Relaxed point defects in Li2SnHgZn2S6 (P-4)

Each is one defect in a periodic cell, named by the atoms that it adds and removes. Nearby atoms may have rearranged, and its site needn't be the most stable one. Unless it was free, the lattice is the bulk crystal's, which may come from another functional.

One S vacancy (Hg8Li16S47Sn8Zn16, charge +2), loosely relaxed in r2SCAN:
95
Lattice="11.2199 0 0 0 11.2199 0 0 0 16.5837" pbc="T T T"
S 9.855 4.193 1.331
S 7 7.012 1.344
S 6.986 1.383 1.415
S 4.199 4.212 1.437
S 1.383 7.002 1.397
S 4.256 9.803 1.353
S 9.891 9.923 1.45
Sn 5.629 8.395 2.647
Li 8.378 0.007 2.736
Sn 5.62 2.809 2.671
Li 2.802 5.649 2.715
Li 8.337 5.65 2.682
Sn 0.004 8.411 2.656
Li 3.07 10.981 2.921
Sn 10.784 3.222 3.168
S 9.707 7.108 4.13
S 4.09 1.53 4.161
S 1.492 4.097 4.199
S 7.122 4.097 4.175
S 4.113 7.122 4.154
S 1.49 9.705 4.17
S 7.108 9.705 4.156
S 9.682 1.482 4.302
Hg 5.609 5.636 5.545
Hg 5.598 11.191 5.534
Zn 2.83 8.415 5.633
Zn 8.398 8.408 5.621
Zn 2.836 2.763 5.704
Hg 11.158 5.734 5.678
Hg 0.089 11.134 5.691
Zn 8.297 2.809 5.752
S 9.724 4.148 7.029
S 4.13 4.164 7.014
S 1.506 7.087 7.041
S 7.096 7.065 7.016
S 9.712 9.747 7.026
S 4.12 9.767 7.024
S 7.03 1.423 7.062
S 1.486 1.466 7.055
Zn 5.584 2.813 8.301
Zn 11.211 2.811 8.302
Zn 2.813 5.6 8.342
Zn 8.401 5.619 8.339
Zn 5.611 8.413 8.267
Zn 11.21 8.418 8.298
Zn 2.815 11.212 8.349
Zn 8.405 11.213 8.345
S 4.14 1.486 9.575
S 9.753 1.484 9.559
S 1.458 4.125 9.567
S 7.065 4.126 9.56
S 4.153 7.095 9.555
S 9.752 7.096 9.566
S 1.456 9.734 9.561
S 7.072 9.718 9.564
Zn 2.807 8.413 10.945
Zn 2.803 2.806 10.965
Zn 8.414 2.812 10.953
Hg 5.619 5.622 11.038
Hg 11.201 5.6 11.031
Zn 8.415 8.413 10.972
Hg 5.612 11.208 11.013
Hg 11.212 11.215 11.025
S 1.505 1.49 12.405
S 7.109 1.501 12.388
S 4.107 4.114 12.402
S 9.7 4.118 12.415
S 1.493 7.116 12.387
S 7.114 7.112 12.425
S 4.123 9.7 12.394
S 9.723 9.72 12.413
Li 0.002 2.813 13.817
Li 5.633 2.806 13.832
Sn 2.825 11.207 13.846
Sn 8.403 0.009 13.861
Sn 2.802 5.632 13.852
Sn 8.407 5.616 13.909
Li 0.004 8.396 13.855
Li 5.618 8.417 13.884
S 4.269 1.325 15.139
S 9.832 1.393 15.141
S 1.401 4.227 15.139
S 7.004 4.222 15.19
S 4.222 6.961 15.165
S 9.83 6.982 15.198
S 1.46 9.802 15.155
S 7.038 9.843 15.175
Li 3.135 3.053 16.231
Li 11.03 10.963 16.267
Li 8.344 2.717 16.512
Li 0.081 5.656 16.516
Li 5.599 5.599 16.57
Li 2.836 8.376 16.553
Li 8.451 8.46 16.578
Li 5.646 11.2 16.558

One S vacancy (Hg8Li16S47Sn8Zn16, charge -2), relaxed in r2SCAN:
95
Lattice="11.2199 0 0 0 11.2199 0 0 0 16.5837" pbc="T T T"
Li 5.56 5.61 0.038
Li 8.384 8.4 0.05
Li 5.53 11.195 0.018
Li 11.192 0.033 0.101
Li 2.753 2.777 0.057
Li 2.736 8.394 0.065
S 9.567 4.245 1.138
S 6.873 1.359 1.439
S 1.245 1.526 1.396
S 6.93 7.008 1.438
S 9.838 9.761 1.447
S 4.164 4.238 1.477
S 1.327 6.942 1.451
S 4.152 9.846 1.456
Sn 0.027 3.295 2.628
Li 8.435 0.03 2.725
Li 2.66 0.134 2.698
Sn 5.58 2.834 2.731
Li 8.481 5.652 2.715
Sn 5.566 8.439 2.706
Li 2.748 5.611 2.813
Sn 11.154 8.322 2.788
S 9.662 1.604 4.076
S 7.113 4.104 4.181
S 4.087 7.132 4.217
S 1.495 9.711 4.174
S 7.107 9.696 4.184
S 4.027 1.622 4.254
S 9.873 6.954 4.315
Hg 1.075 4.56 5.214
Hg 11.156 0.122 5.324
Hg 5.596 0.038 5.489
Hg 5.638 5.624 5.516
Zn 8.49 2.799 5.647
Zn 8.525 8.348 5.57
Zn 2.736 8.416 5.695
Zn 2.887 2.914 5.88
S 9.853 4.202 6.896
S 1.486 1.403 7.04
S 7.107 1.45 7.024
S 1.431 7.018 6.964
S 7.135 7.074 7.016
S 4.146 9.775 7.02
S 9.785 9.792 6.97
S 4.288 4.219 7.192
Zn 11.208 2.83 8.188
Zn 8.527 5.577 8.212
Zn 0.035 8.397 8.176
Zn 5.636 8.414 8.233
Zn 5.718 2.795 8.337
Zn 2.776 5.686 8.282
Zn 2.808 11.204 8.317
Zn 8.46 11.206 8.266
S 1.471 4.117 9.544
S 9.775 7.111 9.542
S 7.095 9.735 9.547
S 4.163 1.489 9.577
S 9.773 1.496 9.551
S 7.183 4.134 9.591
S 4.162 7.131 9.572
S 1.469 9.711 9.57
Zn 8.422 8.401 10.942
Hg 0.013 0.002 10.979
Zn 2.794 2.808 10.955
Zn 8.469 2.793 10.998
Hg 5.626 5.591 10.951
Hg 11.213 5.596 10.974
Zn 2.806 8.415 10.975
Hg 5.613 11.191 11
S 1.487 1.503 12.426
S 7.12 1.472 12.404
S 4.09 4.138 12.392
S 1.496 7.099 12.41
S 7.105 7.104 12.391
S 4.092 9.736 12.434
S 9.713 9.727 12.394
S 9.742 4.121 12.456
Li 5.573 2.784 13.794
Li -0.001 8.431 13.838
Sn 2.778 0.006 13.929
Li 11.207 2.794 13.944
Sn 2.796 5.619 13.916
Sn 8.387 5.611 13.911
Li 5.599 8.399 13.859
Sn 8.399 11.184 13.91
S 6.893 4.251 15.103
S 9.784 7.044 15.133
S 9.771 1.35 15.2
S 4.203 1.397 15.171
S 1.386 4.262 15.204
S 4.189 7.016 15.194
S 6.965 9.828 15.188
S 1.356 9.856 15.196
Li 8.251 2.749 16.529
Li 11.096 5.633 16.58

One S vacancy (Hg8Li16S47Sn8Zn16, charge -1, atomic moments summing to 0.6 μB), relaxed in r2SCAN:
95
Lattice="11.2199 0 0 0 11.2199 0 0 0 16.5837" pbc="T T T"
Li 2.756 2.817 0.041
Li 5.571 5.621 0.025
Li 11.148 5.616 0
Li 8.399 8.414 0.032
Li 5.547 11.211 0.004
Li 11.202 0.043 0.097
Li 2.746 8.394 0.052
S 9.653 4.261 1.28
S 6.899 1.379 1.427
S 6.949 7.015 1.428
S 9.856 9.772 1.446
S 4.169 9.851 1.438
S 1.285 1.536 1.474
S 4.177 4.245 1.465
S 1.342 6.937 1.454
Li 2.714 0.088 2.733
Sn 5.591 2.839 2.719
Sn 11.149 3.08 2.727
Sn 5.582 8.447 2.691
Li 8.403 11.211 2.703
Li 2.831 5.681 2.775
Li 8.453 5.694 2.769
Sn 11.163 8.322 2.779
S 9.639 1.536 4.121
S 4.03 1.618 4.226
S 7.121 4.099 4.185
S 4.107 7.148 4.208
S 1.504 9.703 4.169
S 7.112 9.699 4.181
S 9.888 6.96 4.315
Hg 0.935 4.657 5.114
Hg 11.178 0.051 5.388
Hg 5.588 0.022 5.501
Hg 5.657 5.642 5.511
Zn 8.518 8.344 5.574
Zn 8.465 2.806 5.675
Zn 2.743 8.403 5.689
Zn 2.861 2.885 5.823
S 9.847 4.209 6.892
S 1.429 6.965 6.922
S 7.087 1.449 7.021
S 1.46 1.45 7.016
S 7.129 7.078 7.018
S 4.129 9.771 7.014
S 9.768 9.778 6.983
S 4.221 4.221 7.114
Zn 11.177 2.847 8.222
Zn 8.517 5.588 8.222
Zn 0.027 8.358 8.16
Zn 5.625 8.416 8.24
Zn 2.8 0 8.301
Zn 5.665 2.801 8.303
Zn 2.772 5.68 8.295
Zn 8.439 11.206 8.281
S 9.772 7.108 9.544
S 1.463 9.704 9.527
S 4.15 1.488 9.565
S 9.76 1.49 9.553
S 1.468 4.12 9.551
S 7.142 4.135 9.552
S 4.156 7.121 9.564
S 7.082 9.735 9.552
Zn 8.421 8.407 10.946
Zn 2.796 2.808 10.958
Zn 8.434 2.8 10.973
Hg 5.627 5.593 10.967
Hg 11.215 5.604 10.99
Zn 2.803 8.422 10.959
Hg 0.01 11.2 10.971
Hg 5.609 11.204 11.007
S 1.487 1.49 12.408
S 7.115 1.487 12.411
S 4.098 4.132 12.4
S 9.721 4.119 12.431
S 1.495 7.114 12.409
S 7.108 7.105 12.399
S 4.088 9.738 12.427
S 9.715 9.728 12.405
Li 5.589 2.799 13.837
Sn 2.782 0.011 13.922
Li 11.207 2.795 13.892
Sn 2.794 5.621 13.902
Sn 8.399 5.615 13.906
Li 0.002 8.435 13.866
Li 5.601 8.408 13.863
Sn 8.409 11.205 13.908
S 4.19 1.405 15.185
S 9.796 1.369 15.199
S 6.947 4.25 15.152
S 1.379 4.251 15.178
S 4.189 7.009 15.189
S 9.802 7.019 15.159
S 6.981 9.842 15.187
S 1.364 9.872 15.214
Li 8.315 2.767 16.562

One Li vacancy (Hg8Li15S48Sn8Zn16, charge -1), loosely relaxed in r2SCAN:
95
Lattice="11.2199 0 0 0 11.2199 0 0 0 16.5837" pbc="T T T"
S 1.38 1.383 1.4
S 6.998 1.389 1.388
S 4.225 4.221 1.388
S 9.837 4.226 1.401
S 1.378 6.991 1.386
S 6.991 6.993 1.41
S 4.231 9.835 1.41
S 9.841 9.837 1.386
Sn -0.001 2.806 2.648
Sn 5.61 2.805 2.642
Sn 0 8.414 2.644
Li 2.802 0.004 2.731
Li 8.418 0.002 2.719
Li 2.802 5.607 2.718
Li 8.419 5.607 2.734
Sn 5.611 8.414 2.664
S 4.116 1.52 4.166
S 9.721 1.517 4.168
S 1.5 4.093 4.168
S 7.106 4.089 4.166
S 4.11 7.122 4.171
S 9.725 7.13 4.168
S 1.497 9.699 4.166
S 7.112 9.706 4.171
Hg 0 -0.001 5.525
Hg 5.612 0.005 5.527
Hg 0.002 5.609 5.525
Hg 5.61 5.603 5.528
Zn 2.806 2.804 5.639
Zn 8.415 2.804 5.639
Zn 2.803 8.413 5.639
Zn 8.418 8.415 5.64
S 1.479 1.454 7.02
S 7.091 1.452 7.025
S 4.129 4.155 7.024
S 9.741 4.155 7.019
S 1.481 7.063 7.024
S 7.095 7.058 7.018
S 4.127 9.769 7.019
S 9.741 9.765 7.024
Zn 2.801 0.001 8.33
Zn 8.42 0.001 8.335
Zn 0 2.805 8.29
Zn 5.612 2.806 8.283
Zn 2.802 5.607 8.335
Zn 8.42 5.608 8.332
Zn -0.001 8.413 8.286
Zn 5.611 8.413 8.268
S 4.147 1.487 9.568
S 9.762 1.479 9.573
S 1.462 4.126 9.573
S 7.078 4.12 9.572
S 4.156 7.096 9.563
S 9.772 7.081 9.575
S 1.449 9.745 9.572
S 7.065 9.732 9.562
Zn 2.789 2.787 10.998
Zn 8.435 2.818 10.999
Zn 2.801 8.416 10.963
Zn 8.419 8.411 10.962
Hg 0.041 0.048 11.118
Hg 5.611 0.003 11.06
Hg 5.611 5.602 11.06
Hg 11.181 5.554 11.12
S 7.114 1.489 12.419
S 4.108 4.119 12.419
S 1.512 7.102 12.403
S 7.14 7.089 12.416
S 4.086 9.733 12.416
S 9.705 9.725 12.406
S 1.47 1.566 12.472
S 9.742 4.047 12.477
Li 5.615 8.413 13.839
Sn 2.768 0.044 13.889
Sn 8.441 0.02 13.944
Li 5.611 2.804 13.867
Sn 2.784 5.598 13.941
Sn 8.45 5.56 13.893
Li 0 8.413 13.853
S 9.859 1.414 15.101
S 1.356 4.195 15.104
S 4.218 1.375 15.181
S 7.005 4.235 15.178
S 4.228 7.004 15.165
S 9.823 6.982 15.169
S 1.394 9.844 15.172
S 6.997 9.827 15.164
Li 11.194 0.042 16.519
Li 2.763 2.828 16.517
Li 8.452 2.78 16.518
Li 0.02 5.574 16.521
Li 5.61 5.618 16.556
Li 2.811 8.42 16.556
Li 8.409 8.408 16.556
Li 5.612 11.211 16.557

One Zn vacancy (Hg8Li16S48Sn8Zn15, charge -2), relaxed in r2SCAN:
95
Lattice="11.2199 0 0 0 11.2199 0 0 0 16.5837" pbc="T T T"
Li -0.001 0.006 0.003
Li 0.002 5.606 0.003
S 1.368 1.397 1.418
S 6.996 1.389 1.379
S 4.226 4.221 1.379
S 9.854 4.213 1.418
S 1.376 7.011 1.403
S 6.986 6.997 1.399
S 4.235 9.834 1.399
S 9.845 9.821 1.402
Li 8.432 0.012 2.731
Sn 0.001 2.805 2.728
Sn 5.611 2.805 2.65
Li 2.789 5.599 2.731
Li 8.434 5.622 2.738
Sn 0 8.416 2.704
Sn 5.61 8.415 2.675
Li 2.788 11.208 2.739
S 4.117 1.518 4.136
S 7.104 4.092 4.136
S 9.72 1.504 4.2
S 1.5 4.107 4.2
S 4.111 7.122 4.16
S 9.751 7.108 4.189
S 1.47 9.723 4.19
S 7.111 9.708 4.16
Hg 5.596 0.012 5.531
Hg 5.625 5.598 5.532
Zn 2.78 8.411 5.628
Zn 8.441 8.419 5.629
Hg 0.083 0.126 5.692
Zn 2.802 2.761 5.671
Zn 8.418 2.849 5.671
Hg 11.136 5.485 5.69
S 7.069 1.439 7.009
S 4.151 4.171 7.009
S 1.484 7.056 7.016
S 7.079 7.09 7.006
S 4.142 9.74 7.006
S 9.736 9.774 7.017
S 1.549 1.492 7.084
S 9.672 4.119 7.082
Zn 2.806 0.004 8.264
Zn 5.611 2.805 8.261
Zn 8.416 5.606 8.263
Zn 0 8.415 8.262
Zn 5.611 8.415 8.264
Zn 8.416 0.009 8.367
Zn 2.803 5.602 8.366
S 9.689 1.541 9.49
S 1.532 4.069 9.49
S 4.169 1.48 9.57
S 7.052 4.131 9.57
S 4.154 7.125 9.58
S 9.753 7.098 9.57
S 1.468 9.732 9.57
S 7.067 9.705 9.581
Hg 11.145 0.127 10.837
Hg 0.079 5.486 10.839
Zn 8.41 2.752 10.937
Zn 2.811 2.86 10.938
Hg 5.621 0.01 11.008
Hg 5.6 5.601 11.007
Zn 2.783 8.418 10.982
Zn 8.44 8.413 10.983
S 1.509 1.483 12.376
S 9.713 4.128 12.376
S 1.471 7.082 12.397
S 7.116 7.104 12.426
S 4.106 9.726 12.427
S 9.752 9.75 12.396
S 7.098 1.495 12.456
S 4.125 4.116 12.456
Li 0.001 2.806 13.816
Sn 2.781 0.013 13.878
Li 5.611 2.805 13.909
Sn 2.787 5.625 13.885
Sn 8.441 5.597 13.878
Li 0 8.416 13.851
Li 5.612 8.415 13.873
Sn 8.436 11.206 13.885
S 4.192 1.37 15.189
S 9.839 1.378 15.165
S 1.383 4.234 15.166
S 7.03 4.241 15.189
S 4.201 6.994 15.182
S 9.834 6.982 15.175
S 1.388 9.849 15.176
S 7.022 9.838 15.182
Li 2.782 2.806 16.58
Li 8.44 2.805 16.58
Li 5.61 5.614 16.566
Li 2.796 8.425 16.582
Li 8.425 8.405 16.581
Li 5.612 11.216 16.566

One Zn vacancy (Hg8Li16S48Sn8Zn15, charge -1, atomic moments summing to 0.7 μB), relaxed in r2SCAN:
95
Lattice="11.2199 0 0 0 11.2199 0 0 0 16.5837" pbc="T T T"
Li 0.004 5.614 0.003
Li 11.218 11.218 0.005
S 1.369 1.391 1.418
S 6.998 1.39 1.383
S 4.225 4.222 1.383
S 9.852 4.22 1.416
S 1.38 7.011 1.415
S 6.989 6.996 1.399
S 4.233 9.837 1.399
S 9.842 9.817 1.417
Li 8.429 0.012 2.736
Sn 0 2.806 2.711
Sn 5.611 2.805 2.65
Li 2.793 5.597 2.736
Li 8.433 5.622 2.74
Sn 0.004 8.414 2.712
Sn 5.61 8.417 2.668
Li 2.789 11.208 2.741
S 4.115 1.518 4.143
S 7.108 4.095 4.145
S 9.721 1.511 4.2
S 1.499 4.099 4.201
S 4.11 7.125 4.161
S 9.749 7.098 4.208
S 1.473 9.731 4.207
S 7.112 9.705 4.162
Hg 5.593 0.002 5.515
Hg 5.624 5.607 5.516
Zn 2.787 8.412 5.629
Zn 8.433 8.418 5.631
Hg 0.069 0.128 5.677
Zn 2.804 2.762 5.669
Zn 8.415 2.843 5.667
Hg 11.154 5.481 5.676
S 7.063 1.441 7.003
S 4.154 4.168 7.004
S 1.482 7.054 7.017
S 7.079 7.084 7.011
S 4.142 9.743 7.011
S 9.739 9.775 7.018
S 1.547 1.497 7.095
S 9.67 4.113 7.096
Zn 2.812 0.006 8.271
Zn 8.406 0.009 8.335
Zn 5.61 2.805 8.261
Zn 2.814 5.603 8.337
Zn 8.407 5.606 8.277
Zn 0.001 8.415 8.263
Zn 5.611 8.415 8.263
S 9.678 1.533 9.503
S 1.543 4.083 9.507
S 4.174 1.477 9.572
S 7.044 4.135 9.573
S 4.154 7.114 9.575
S 9.753 7.097 9.568
S 1.468 9.733 9.566
S 7.067 9.719 9.575
Hg 11.166 0.118 10.851
Zn 2.819 2.839 10.943
Zn 8.402 2.776 10.943
Hg 0.059 5.496 10.855
Hg 5.614 0 11.024
Hg 5.603 5.611 11.024
Zn 2.788 8.415 10.973
Zn 8.433 8.415 10.972
S 1.509 1.485 12.38
S 7.103 1.495 12.442
S 4.12 4.114 12.445
S 9.712 4.126 12.381
S 1.476 7.072 12.381
S 7.12 7.112 12.422
S 4.101 9.718 12.424
S 9.748 9.761 12.377
Li 0.002 2.806 13.82
Li 0.002 8.416 13.829
Sn 2.783 0.006 13.887
Li 5.612 2.805 13.9
Sn 2.786 5.618 13.896
Sn 8.437 5.604 13.885
Li 5.612 8.415 13.872
Sn 8.436 11.212 13.896
S 4.195 1.37 15.183
S 9.843 1.378 15.168
S 1.38 4.232 15.168
S 7.026 4.241 15.181
S 4.199 6.994 15.177
S 9.839 6.992 15.165
S 1.381 9.838 15.168
S 7.024 9.837 15.176
Li 2.783 2.805 16.581
Li 8.438 2.808 16.579
Li 5.609 5.614 16.565
Li 2.796 8.424 16.582
Li 8.428 8.406 16.58
Li 5.615 11.216 16.565

One Sn vacancy (Hg8Li16S48Sn7Zn16, charge -4), loosely relaxed in r2SCAN:
95
Lattice="11.2199 0 0 0 11.2199 0 0 0 16.5837" pbc="T T T"
Li 2.788 8.348 0.016
Li 8.433 8.474 0.018
S 1.602 1.292 0.363
S 9.63 4.31 0.388
S 6.992 7.024 1.401
S 4.223 9.806 1.397
S 6.938 1.311 1.504
S 4.277 4.294 1.5
S 1.4 6.992 1.54
S 9.821 9.84 1.536
Li 2.671 0.18 2.334
Li 8.549 5.442 2.355
Sn 5.61 2.806 2.734
Sn 5.608 8.416 2.708
Sn 11.218 8.416 2.776
Li 8.449 0.067 2.886
Li 2.77 5.54 2.885
S 9.636 1.659 4.101
S 1.579 3.953 4.102
S 4.072 1.51 4.166
S 7.144 4.105 4.167
S 9.73 7.041 4.191
S 4.108 7.154 4.226
S 7.109 9.676 4.228
S 1.489 9.789 4.189
Hg 11.095 0.243 5.351
Hg 0.126 5.371 5.357
Hg 5.609 0.048 5.533
Hg 5.607 5.564 5.536
Zn 8.443 2.709 5.67
Zn 2.772 2.903 5.672
Zn 8.468 8.37 5.68
Zn 2.752 8.464 5.678
S 1.482 1.454 7.034
S 9.732 4.159 7.033
S 7.1 7.033 7.039
S 1.44 7.056 7.013
S 4.12 9.797 7.04
S 9.777 9.779 7.016
S 7.05 1.46 7.111
S 4.164 4.153 7.115
Zn 11.217 2.807 8.264
Zn -0.001 8.416 8.291
Zn 5.61 8.414 8.256
Zn 8.45 11.215 8.349
Zn 2.781 0.04 8.353
Zn 5.609 2.805 8.422
Zn 2.761 5.617 8.351
Zn 8.434 5.571 8.356
S 4.154 7.098 9.539
S 7.058 9.737 9.54
S 9.812 1.487 9.619
S 1.405 4.122 9.623
S 9.768 7.07 9.597
S 1.447 9.765 9.597
S 4.113 1.479 9.665
S 7.103 4.13 9.668
Zn 8.319 8.354 10.982
Zn 2.89 8.479 10.982
Zn 2.749 2.802 11.059
Zn 8.473 2.809 11.06
Hg 5.773 5.886 11.141
Hg 5.441 10.952 11.146
Hg 0.168 0.114 11.192
Hg 11.039 5.496 11.194
S 7.112 1.383 12.283
S 4.112 4.229 12.283
S 1.517 7.057 12.283
S 9.7 9.771 12.284
S 7.287 7.093 12.545
S 3.928 9.736 12.549
S 1.5 1.588 12.693
S 9.725 4.01 12.701
Li 5.612 2.807 13.488
Li 11.217 8.41 13.545
Li 5.611 8.415 13.69
Sn 2.88 5.706 13.828
Sn 8.338 11.122 13.831
Li 0.009 2.797 14.198
Sn 2.444 0.406 14.792
Sn 8.794 5.187 14.815
S 4.547 1.417 15.03
S 6.679 4.182 15.043
S 9.875 7.262 15.081
S 1.344 9.556 15.078
S 9.681 1.23 15.197
S 1.541 4.379 15.198
S 4.265 7.06 15.155
S 6.958 9.766 15.159
Li 8.061 2.624 16.429
Li 3.168 2.978 16.412
Li 0.113 5.871 16.478
Li 11.113 10.957 16.47
Li 5.584 5.64 16.574
Li 5.635 11.189 16.573

One Sn vacancy (Hg8Li16S48Sn7Zn16, charge -3, atomic moments summing to 0.6 μB), loosely relaxed in r2SCAN:
95
Lattice="11.2199 0 0 0 11.2199 0 0 0 16.5837" pbc="T T T"
Li 5.571 5.649 0.017
Li 2.812 8.345 0.049
Li 8.409 8.479 0.049
Li 5.647 11.177 0.016
S 1.597 1.273 0.283
S 9.628 4.33 0.307
S 6.987 7.018 1.416
S 4.228 9.81 1.415
S 6.95 1.325 1.512
S 4.262 4.28 1.51
S 1.397 6.991 1.537
S 9.822 9.84 1.535
Li 2.663 0.181 2.374
Li 8.553 5.438 2.384
Sn 5.609 2.805 2.747
Sn 5.608 8.416 2.726
Sn 11.219 8.416 2.782
Li 8.47 0.079 2.88
Li 2.747 5.532 2.881
S 9.689 1.678 4.105
S 1.524 3.929 4.102
S 4.066 1.509 4.169
S 7.152 4.103 4.168
S 9.737 7.038 4.191
S 4.101 7.145 4.224
S 7.116 9.684 4.225
S 1.482 9.794 4.191
Hg 11.066 0.204 5.4
Hg 0.154 5.405 5.4
Hg 5.602 0.039 5.533
Hg 5.616 5.571 5.534
Zn 8.468 2.723 5.668
Zn 2.751 2.892 5.666
Zn 8.464 8.366 5.669
Zn 2.754 8.465 5.668
S 1.478 1.445 7.04
S 9.741 4.168 7.042
S 7.097 7.041 7.04
S 1.453 7.06 7.026
S 4.121 9.79 7.04
S 9.762 9.772 7.029
S 7.062 1.462 7.089
S 4.155 4.15 7.092
Zn 2.789 0.037 8.35
Zn 0 2.805 8.264
Zn -0.001 8.415 8.295
Zn 5.609 8.415 8.264
Zn 5.61 2.806 8.392
Zn 2.786 5.617 8.355
Zn 8.428 5.576 8.352
Zn 8.429 11.217 8.355
S 9.8 1.489 9.615
S 1.416 4.123 9.615
S 4.156 7.106 9.565
S 9.762 7.076 9.598
S 7.058 9.728 9.564
S 1.455 9.758 9.595
S 4.124 1.482 9.653
S 7.096 4.129 9.655
Zn 2.762 2.805 11.038
Zn 8.457 2.807 11.044
Zn 8.331 8.348 11.003
Zn 2.882 8.486 11.003
Hg 5.78 5.87 11.138
Hg 5.435 10.965 11.138
Hg 0.136 0.089 11.151
Hg 11.074 5.519 11.155
S 7.107 1.392 12.293
S 4.113 4.217 12.292
S 1.515 7.066 12.32
S 9.703 9.762 12.321
S 7.293 7.072 12.57
S 3.927 9.757 12.573
S 1.484 1.584 12.652
S 9.74 4.019 12.66
Li 5.613 2.809 13.505
Li -0.001 8.413 13.591
Li 5.612 8.413 13.712
Sn 2.887 5.692 13.834
Sn 8.332 11.137 13.836
Li 0.006 2.799 14.147
Sn 2.486 0.381 14.648
Sn 8.748 5.212 14.675
S 4.558 1.41 15.051
S 6.67 4.194 15.059
S 9.855 7.253 15.117
S 1.369 9.571 15.115
S 9.685 1.261 15.191
S 1.535 4.349 15.192
S 4.258 7.054 15.167
S 6.964 9.773 15.17
Li 8.04 2.637 16.425
Li 3.185 2.967 16.413
Li 0.138 5.861 16.471
Li 11.082 10.963 16.463

One interstitial S atom (Hg8Li16S49Sn8Zn16, charge -2), loosely relaxed in r2SCAN:
97
Lattice="11.2199 0 0 0 11.2199 0 0 0 16.5837" pbc="T T T"
Li 11.153 5.569 0.038
Li 8.426 8.371 0.01
Li 5.562 11.174 0.023
Li 2.786 8.442 0.076
S 1.549 1.036 0.853
S 9.539 4.242 1.096
S 4.39 4.194 1.335
S 6.956 1.309 1.409
S 1.348 6.977 1.413
S 6.962 7.063 1.409
S 9.814 9.771 1.417
S 4.19 9.864 1.479
S 1.495 2.402 2.431
Li 2.909 5.577 2.615
Li 8.385 5.646 2.639
Li 2.713 0.131 2.713
Sn 5.661 2.785 2.707
Sn 0.006 8.408 2.718
Sn 5.609 8.468 2.717
Li 8.359 11.129 2.701
Sn 10.602 3.485 3.164
S 9.399 1.335 4.246
S 7.137 4.084 4.225
S 4.135 7.154 4.167
S 9.724 7.15 4.211
S 1.518 9.715 4.19
S 7.145 9.685 4.221
S 4.193 1.512 4.251
S 2.129 4.507 4.51
Hg 0.003 0.152 5.346
Hg 11.216 5.384 5.385
Hg 5.685 0.004 5.54
Hg 5.539 5.567 5.503
Zn 2.78 8.365 5.673
Zn 8.467 8.423 5.706
Zn 8.358 2.711 5.754
Zn 2.948 2.866 5.756
S 1.514 1.454 7.004
S 7.094 7.041 7.027
S 4.139 9.753 7.024
S 9.808 9.788 7.044
S 9.712 4.117 7.085
S 1.445 7.056 7.058
S 7.055 1.413 7.186
S 4.282 4.164 7.226
Zn 5.619 8.402 8.247
Zn 0.028 2.787 8.251
Zn 2.806 5.635 8.298
Zn 8.419 5.61 8.331
Zn 0.029 8.421 8.272
Zn 2.808 11.21 8.297
Zn 8.47 11.174 8.343
Zn 5.668 2.794 8.442
S 4.118 1.465 9.629
S 9.804 1.471 9.591
S 1.475 4.109 9.565
S 4.158 7.112 9.583
S 9.773 7.094 9.586
S 1.481 9.743 9.6
S 7.086 9.697 9.575
S 7.139 4.135 9.678
Zn 2.777 2.804 10.998
Zn 8.49 2.785 11.006
Hg 0.006 5.582 11.01
Hg 5.605 5.633 11.038
Zn 2.812 8.411 10.978
Zn 8.421 8.391 10.972
Hg 5.594 11.158 11.006
Hg 0.027 11.214 11.063
S 7.128 1.451 12.364
S 4.078 4.143 12.412
S 1.515 7.082 12.413
S 7.135 7.098 12.432
S 4.111 9.695 12.438
S 9.71 9.71 12.415
S 1.5 1.501 12.477
S 9.781 4.083 12.469
Li 5.627 2.804 13.717
Li 0.01 8.394 13.81
Sn 8.442 5.591 13.915
Li 5.613 8.383 13.877
Sn 2.831 11.217 13.935
Sn 8.368 11.179 13.898
Li 0.023 2.78 13.987
Sn 2.806 5.622 13.954
S 4.354 1.361 15.065
S 6.919 4.243 15.062
S 9.851 7.002 15.144
S 1.401 9.792 15.128
S 9.747 1.347 15.166
S 1.438 4.228 15.238
S 4.209 7.015 15.217
S 6.989 9.793 15.193
Li 8.235 2.734 16.505
Li 11.052 11.078 16.48
Li 2.921 2.74 16.552
Li 5.687 5.644 16.57
